Relaxed structures from a DFT study of Ru(acac)2 adsorbed on Ru(10-15)

They can include metastable forms and reference structures, such as a clean host or a free molecule. Learned potentials proposed many of the starting structures, and made any amorphous part.

A slab (C10H14O4Ru101), relaxed in rev-vdW-DF2 with the first 50 atoms held:
129
Lattice="14.2115 0 0 -6.4626 11.9131 0 0 0 25" pbc="T T F"
Ru 7.378 0.919 6
Ru 6.086 3.301 6
Ru 4.793 5.684 6
Ru 3.501 8.067 6
Ru 2.208 10.449 6
Ru 0.273 0.148 6.134
Ru -1.02 2.53 6.134
Ru -2.312 4.913 6.134
Ru -3.605 7.296 6.134
Ru -4.897 9.678 6.134
Ru 4.793 1.058 6.803
Ru 3.501 3.441 6.803
Ru 2.208 5.824 6.803
Ru 0.916 8.206 6.803
Ru -0.377 10.589 6.803
Ru 11.899 0.287 6.937
Ru 10.607 2.67 6.937
Ru 9.314 5.053 6.937
Ru 8.022 7.435 6.937
Ru 6.729 9.818 6.937
Ru 2.208 1.198 7.607
Ru 0.916 3.581 7.607
Ru -0.377 5.963 7.607
Ru -1.669 8.346 7.607
Ru -2.962 10.729 7.607
Ru 9.314 0.427 7.741
Ru 8.022 2.81 7.741
Ru 6.729 5.192 7.741
Ru 5.437 7.575 7.741
Ru 4.144 9.957 7.741
Ru -0.377 1.338 8.411
Ru -1.669 3.72 8.411
Ru -2.962 6.103 8.411
Ru -4.254 8.485 8.411
Ru -5.547 10.868 8.411
Ru 6.729 0.567 8.544
Ru 5.437 2.949 8.544
Ru 4.144 5.332 8.544
Ru 2.852 7.714 8.544
Ru 1.559 10.097 8.544
Ru 11.25 1.477 9.214
Ru 9.957 3.86 9.214
Ru 8.665 6.242 9.214
Ru 7.372 8.625 9.214
Ru 6.08 11.008 9.214
Ru 4.144 0.706 9.348
Ru 2.852 3.089 9.348
Ru 1.559 5.471 9.348
Ru 0.267 7.854 9.348
Ru -1.026 10.237 9.348
Ru 8.666 1.613 10.014
Ru 7.37 3.998 10.033
Ru 6.083 6.384 10.026
Ru 4.797 8.77 10.01
Ru 3.506 11.146 10.007
Ru 1.571 0.852 10.113
Ru 0.276 3.236 10.121
Ru -1.019 5.614 10.131
Ru -2.314 7.992 10.123
Ru -3.598 10.39 10.113
Ru 6.081 1.767 10.802
Ru 4.799 4.142 10.785
Ru 3.495 6.519 10.801
Ru 2.203 8.898 10.79
Ru 0.904 11.28 10.789
Ru 13.165 0.98 10.944
Ru 10.6 5.75 10.925
Ru 9.298 8.139 10.921
Ru 7.999 10.509 10.949
Ru 11.877 3.371 10.951
Ru 3.477 1.899 11.625
Ru 10.579 1.116 11.738
Ru 9.312 3.445 11.732
Ru 2.184 4.263 11.655
Ru 7.983 5.945 11.738
Ru 0.883 6.639 11.655
Ru 6.709 8.26 11.729
Ru -0.413 9.027 11.652
Ru -1.703 11.422 11.654
Ru 5.415 10.642 11.751
Ru 0.865 2.014 12.333
Ru -0.383 4.394 12.335
Ru -1.703 6.786 12.329
Ru -2.978 9.22 12.32
Ru -4.3 11.553 12.331
Ru 8.009 1.179 12.461
Ru 5.343 6.008 12.492
Ru 4.098 8.384 12.472
Ru 2.803 10.764 12.466
Ru 6.655 3.63 12.624
Ru 12.596 2.212 13.096
Ru 11.15 4.537 13.146
Ru 8.726 9.36 13.086
Ru 7.413 11.744 13.092
Ru 2.876 6.227 13.238
Ru 9.975 6.997 13.15
Ru 1.607 8.567 13.225
Ru 0.322 10.899 13.227
Ru 5.458 1.305 13.325
Ru 4.111 3.794 13.292
Ru 8.72 4.758 13.837
O 7.163 3.493 14.693
H 9.235 1.883 15.005
O 10.416 5.083 15.148
H 2.521 1.442 15.165
C 4.574 2.094 15.234
C 7.137 2.299 15.238
O 4.281 3.415 15.209
O 7.671 6.024 15.207
H -1.403 6.189 15.223
C 10.661 6.434 15.183
C 9.602 7.414 15.331
C 5.924 1.609 15.475
C 8.197 7.139 15.496
H 3.667 0.15 15.616
H -1.961 7.853 15.561
H 6.328 8.183 15.577
C 3.44 1.22 15.726
C -2.184 6.788 15.716
H -4.274 8.396 15.676
C 8.442 1.786 15.766
H 6.02 0.661 16.009
H 8.378 0.743 16.098
C 7.295 8.183 16.099
H 7.738 9.188 16.065
H 8.736 2.424 16.619
H 3.256 1.442 16.793
H -2.15 6.568 16.798
H 7.109 7.919 17.154

A slab (C10H14O4Ru101), relaxed in rev-vdW-DF2 with the first 50 atoms held:
129
Lattice="14.2115 0 0 -6.4626 11.9131 0 0 0 25" pbc="T T F"
Ru 7.378 0.919 6
Ru 6.086 3.301 6
Ru 4.793 5.684 6
Ru 3.501 8.067 6
Ru 2.208 10.449 6
Ru 0.273 0.148 6.134
Ru -1.02 2.53 6.134
Ru -2.312 4.913 6.134
Ru -3.605 7.296 6.134
Ru -4.897 9.678 6.134
Ru 4.793 1.058 6.803
Ru 3.501 3.441 6.803
Ru 2.208 5.824 6.803
Ru 0.916 8.206 6.803
Ru -0.377 10.589 6.803
Ru 11.899 0.287 6.937
Ru 10.607 2.67 6.937
Ru 9.314 5.053 6.937
Ru 8.022 7.435 6.937
Ru 6.729 9.818 6.937
Ru 2.208 1.198 7.607
Ru 0.916 3.581 7.607
Ru -0.377 5.963 7.607
Ru -1.669 8.346 7.607
Ru -2.962 10.729 7.607
Ru 9.314 0.427 7.741
Ru 8.022 2.81 7.741
Ru 6.729 5.192 7.741
Ru 5.437 7.575 7.741
Ru 4.144 9.957 7.741
Ru -0.377 1.338 8.411
Ru -1.669 3.72 8.411
Ru -2.962 6.103 8.411
Ru -4.254 8.485 8.411
Ru -5.547 10.868 8.411
Ru 6.729 0.567 8.544
Ru 5.437 2.949 8.544
Ru 4.144 5.332 8.544
Ru 2.852 7.714 8.544
Ru 1.559 10.097 8.544
Ru 11.25 1.477 9.214
Ru 9.957 3.86 9.214
Ru 8.665 6.242 9.214
Ru 7.372 8.625 9.214
Ru 6.08 11.008 9.214
Ru 4.144 0.706 9.348
Ru 2.852 3.089 9.348
Ru 1.559 5.471 9.348
Ru 0.267 7.854 9.348
Ru -1.026 10.237 9.348
Ru 8.666 1.614 10.016
Ru 7.373 4.002 10.036
Ru 6.084 6.383 10.022
Ru 4.794 8.771 10.008
Ru 3.505 11.145 10.006
Ru 1.572 0.849 10.114
Ru 0.279 3.236 10.12
Ru -1.017 5.613 10.125
Ru -2.315 7.995 10.123
Ru -3.598 10.387 10.117
Ru 6.08 1.767 10.805
Ru 4.8 4.143 10.781
Ru 3.494 6.52 10.798
Ru 2.204 8.9 10.789
Ru 0.904 11.283 10.79
Ru 13.167 0.979 10.942
Ru 10.609 5.748 10.926
Ru 9.311 8.136 10.948
Ru 11.88 3.375 10.957
Ru 8.005 10.508 10.951
Ru 3.477 1.896 11.623
Ru 10.578 1.114 11.736
Ru 9.328 3.426 11.744
Ru 2.188 4.264 11.654
Ru 7.984 5.946 11.742
Ru 0.884 6.64 11.653
Ru 6.701 8.259 11.723
Ru -0.414 9.031 11.651
Ru 5.418 10.64 11.747
Ru -1.7 11.427 11.656
Ru 0.867 2.017 12.332
Ru -0.379 4.393 12.334
Ru -1.687 6.79 12.321
Ru -2.973 9.225 12.327
Ru -4.302 11.549 12.333
Ru 8.01 1.183 12.462
Ru 5.342 6.011 12.486
Ru 4.098 8.385 12.47
Ru 2.801 10.766 12.467
Ru 6.65 3.637 12.624
Ru 12.602 2.204 13.091
Ru 11.207 4.558 13.143
Ru 9.991 6.974 13.125
Ru 8.705 9.352 13.113
Ru 7.41 11.755 13.091
Ru 2.874 6.23 13.236
Ru 1.604 8.569 13.224
Ru 0.321 10.904 13.229
Ru 5.46 1.317 13.331
Ru 4.106 3.796 13.287
Ru 8.664 4.773 13.818
O 7.096 3.584 14.714
H 9.202 1.975 14.987
H 2.52 1.405 15.155
C 4.556 2.106 15.233
O 4.234 3.42 15.207
O 10.481 4.596 15.172
H 7.264 8.518 15.162
H 8.927 9.338 15.205
C 7.109 2.387 15.26
C -3.135 5.779 15.302
C 10.342 7.023 15.302
C 8.905 7.129 15.341
O 8.11 6.11 15.379
C 5.918 1.658 15.483
H -1.169 6.657 15.527
H 3.695 0.142 15.617
H -1.194 4.87 15.58
H -3.291 7.913 15.563
C 8.284 8.486 15.578
C 3.441 1.207 15.722
C 8.429 1.902 15.772
C -1.737 5.779 15.867
H 6.039 0.714 16.019
H 8.379 0.871 16.14
H 8.746 2.573 16.589
H 8.202 8.701 16.659
H 3.247 1.427 16.787
H -1.809 5.819 16.969

A slab (C10H14O4Ru101), relaxed in rev-vdW-DF2 with the first 50 atoms held:
129
Lattice="14.2115 0 0 -6.4626 11.9131 0 0 0 25" pbc="T T F"
Ru 7.378 0.919 6
Ru 6.086 3.301 6
Ru 4.793 5.684 6
Ru 3.501 8.067 6
Ru 2.208 10.449 6
Ru 0.273 0.148 6.134
Ru -1.02 2.53 6.134
Ru -2.312 4.913 6.134
Ru -3.605 7.296 6.134
Ru -4.897 9.678 6.134
Ru 4.793 1.058 6.803
Ru 3.501 3.441 6.803
Ru 2.208 5.824 6.803
Ru 0.916 8.206 6.803
Ru -0.377 10.589 6.803
Ru 11.899 0.287 6.937
Ru 10.607 2.67 6.937
Ru 9.314 5.053 6.937
Ru 8.022 7.435 6.937
Ru 6.729 9.818 6.937
Ru 2.208 1.198 7.607
Ru 0.916 3.581 7.607
Ru -0.377 5.963 7.607
Ru -1.669 8.346 7.607
Ru -2.962 10.729 7.607
Ru 9.314 0.427 7.741
Ru 8.022 2.81 7.741
Ru 6.729 5.192 7.741
Ru 5.437 7.575 7.741
Ru 4.144 9.957 7.741
Ru -0.377 1.338 8.411
Ru -1.669 3.72 8.411
Ru -2.962 6.103 8.411
Ru -4.254 8.485 8.411
Ru -5.547 10.868 8.411
Ru 6.729 0.567 8.544
Ru 5.437 2.949 8.544
Ru 4.144 5.332 8.544
Ru 2.852 7.714 8.544
Ru 1.559 10.097 8.544
Ru 11.25 1.477 9.214
Ru 9.957 3.86 9.214
Ru 8.665 6.242 9.214
Ru 7.372 8.625 9.214
Ru 6.08 11.008 9.214
Ru 4.144 0.706 9.348
Ru 2.852 3.089 9.348
Ru 1.559 5.471 9.348
Ru 0.267 7.854 9.348
Ru -1.026 10.237 9.348
Ru 8.667 1.616 10.018
Ru 7.374 4.004 10.036
Ru 6.085 6.384 10.021
Ru 4.795 8.77 10.009
Ru 3.504 11.144 10.006
Ru 1.572 0.849 10.116
Ru 0.28 3.237 10.121
Ru -1.017 5.613 10.124
Ru -2.314 7.996 10.121
Ru -3.599 10.386 10.116
Ru 6.08 1.765 10.805
Ru 4.799 4.143 10.781
Ru 3.494 6.52 10.799
Ru 2.205 8.9 10.789
Ru 0.904 11.284 10.79
Ru 13.168 0.978 10.94
Ru 10.611 5.745 10.927
Ru 9.31 8.136 10.945
Ru 8.004 10.509 10.95
Ru 11.881 3.374 10.954
Ru 3.477 1.895 11.622
Ru -0.411 9.032 11.649
Ru 10.579 1.111 11.732
Ru 9.33 3.421 11.749
Ru 2.188 4.265 11.654
Ru 7.984 5.944 11.74
Ru 0.885 6.64 11.653
Ru 6.703 8.262 11.728
Ru 5.416 10.642 11.746
Ru -1.702 11.428 11.656
Ru 0.863 2.016 12.334
Ru -0.381 4.392 12.333
Ru -1.686 6.797 12.321
Ru -2.971 9.222 12.327
Ru -4.305 11.542 12.335
Ru 8.011 1.183 12.464
Ru 5.343 6.011 12.486
Ru 4.098 8.386 12.47
Ru 2.8 10.766 12.467
Ru 6.647 3.636 12.625
Ru 12.601 2.202 13.089
Ru 11.223 4.571 13.15
Ru 10 6.968 13.12
Ru 8.703 9.351 13.115
Ru 7.406 11.75 13.091
Ru 2.875 6.23 13.236
Ru 1.605 8.569 13.224
Ru 0.32 10.906 13.229
Ru 5.458 1.317 13.331
Ru 4.102 3.796 13.285
Ru 8.634 4.796 13.817
O 7.073 3.598 14.718
H 7.724 8.697 14.832
H 9.189 1.989 14.984
H 2.512 1.394 15.148
O 10.476 4.457 15.135
C 4.545 2.105 15.231
O 4.218 3.418 15.206
C 7.096 2.399 15.262
C 11.168 5.594 15.259
C -3.71 6.89 15.271
O 8.234 6.074 15.446
C 9.077 7.063 15.373
C 5.909 1.663 15.483
H -3.078 7.743 15.526
H 3.693 0.138 15.615
H -1.189 4.551 15.641
H -1.035 6.329 15.579
C 8.52 8.444 15.604
C 3.433 1.201 15.717
H -4.914 9.223 15.65
C 8.418 1.917 15.771
C -1.68 5.498 15.898
H 6.034 0.72 16.019
H 8.368 0.887 16.141
H 7.934 8.474 16.538
H 8.738 2.591 16.585
H 3.234 1.423 16.782
H -1.798 5.553 16.996

A slab (C10H14O4Ru101), relaxed in rev-vdW-DF2 with the first 50 atoms held:
129
Lattice="14.2115 0 0 -6.4626 11.9131 0 0 0 25" pbc="T T F"
Ru 7.378 0.919 6
Ru 6.086 3.301 6
Ru 4.793 5.684 6
Ru 3.501 8.067 6
Ru 2.208 10.449 6
Ru 0.273 0.148 6.134
Ru -1.02 2.53 6.134
Ru -2.312 4.913 6.134
Ru -3.605 7.296 6.134
Ru -4.897 9.678 6.134
Ru 4.793 1.058 6.803
Ru 3.501 3.441 6.803
Ru 2.208 5.824 6.803
Ru 0.916 8.206 6.803
Ru -0.377 10.589 6.803
Ru 11.899 0.287 6.937
Ru 10.607 2.67 6.937
Ru 9.314 5.053 6.937
Ru 8.022 7.435 6.937
Ru 6.729 9.818 6.937
Ru 2.208 1.198 7.607
Ru 0.916 3.581 7.607
Ru -0.377 5.963 7.607
Ru -1.669 8.346 7.607
Ru -2.962 10.729 7.607
Ru 9.314 0.427 7.741
Ru 8.022 2.81 7.741
Ru 6.729 5.192 7.741
Ru 5.437 7.575 7.741
Ru 4.144 9.957 7.741
Ru -0.377 1.338 8.411
Ru -1.669 3.72 8.411
Ru -2.962 6.103 8.411
Ru -4.254 8.485 8.411
Ru -5.547 10.868 8.411
Ru 6.729 0.567 8.544
Ru 5.437 2.949 8.544
Ru 4.144 5.332 8.544
Ru 2.852 7.714 8.544
Ru 1.559 10.097 8.544
Ru 11.25 1.477 9.214
Ru 9.957 3.86 9.214
Ru 8.665 6.242 9.214
Ru 7.372 8.625 9.214
Ru 6.08 11.008 9.214
Ru 4.144 0.706 9.348
Ru 2.852 3.089 9.348
Ru 1.559 5.471 9.348
Ru 0.267 7.854 9.348
Ru -1.026 10.237 9.348
Ru 8.675 1.618 10.021
Ru 7.376 4.002 10.032
Ru 6.082 6.385 10.023
Ru 4.796 8.77 10.009
Ru 3.505 11.147 10.006
Ru 1.569 0.845 10.118
Ru 0.283 3.232 10.119
Ru -1.02 5.614 10.125
Ru -2.308 7.993 10.119
Ru -3.601 10.387 10.112
Ru 6.081 1.764 10.805
Ru 4.796 4.144 10.777
Ru 3.492 6.522 10.797
Ru 2.205 8.899 10.789
Ru 0.902 11.282 10.792
Ru 13.166 0.982 10.937
Ru 11.881 3.367 10.939
Ru 10.598 5.744 10.933
Ru 9.307 8.133 10.936
Ru 8.007 10.503 10.95
Ru 3.474 1.89 11.626
Ru 10.581 1.107 11.747
Ru 2.188 4.266 11.651
Ru 7.988 5.941 11.746
Ru 0.882 6.641 11.654
Ru 6.709 8.262 11.728
Ru -0.409 9.031 11.651
Ru 5.419 10.643 11.744
Ru -1.703 11.43 11.659
Ru 9.334 3.443 11.753
Ru 0.863 2.01 12.335
Ru -0.39 4.394 12.34
Ru -1.718 6.783 12.339
Ru -2.956 9.215 12.316
Ru -4.307 11.535 12.338
Ru 8.004 1.182 12.465
Ru 5.343 6.018 12.482
Ru 4.098 8.389 12.47
Ru 2.802 10.768 12.468
Ru 6.66 3.633 12.585
Ru 12.592 2.22 13.089
Ru 11.24 4.56 13.097
Ru 9.948 6.958 13.102
Ru 8.759 9.32 13.129
Ru 7.4 11.744 13.094
Ru 2.878 6.23 13.234
Ru 1.605 8.575 13.224
Ru 0.32 10.914 13.231
Ru 5.459 1.339 13.333
Ru 4.106 3.793 13.269
Ru 8.764 4.759 13.826
O 7.123 3.664 14.696
O 9.183 8.106 14.865
H 9.226 2.083 15.019
H 2.513 1.591 15.198
C 4.567 2.246 15.249
C 7.12 2.468 15.247
O 4.294 3.568 15.213
H -3.271 10.069 15.417
C 5.918 1.757 15.472
H 3.668 0.319 15.681
O 9.26 5.361 15.724
C 3.434 1.388 15.762
C 8.426 1.952 15.768
C -4.253 8.261 15.902
H 6.022 0.818 16.021
H 8.365 0.897 16.059
H 11.725 4.315 16.22
C -3.884 9.667 16.246
H -4.79 10.291 16.293
C 10.239 5.812 16.421
H 8.703 2.561 16.646
C -3.717 7.183 16.619
H 3.253 1.637 16.824
C 11.151 4.791 17.039
H -3.326 9.74 17.187
H -2.979 7.436 17.38
H 10.568 3.997 17.527
H -2.35 5.228 17.751
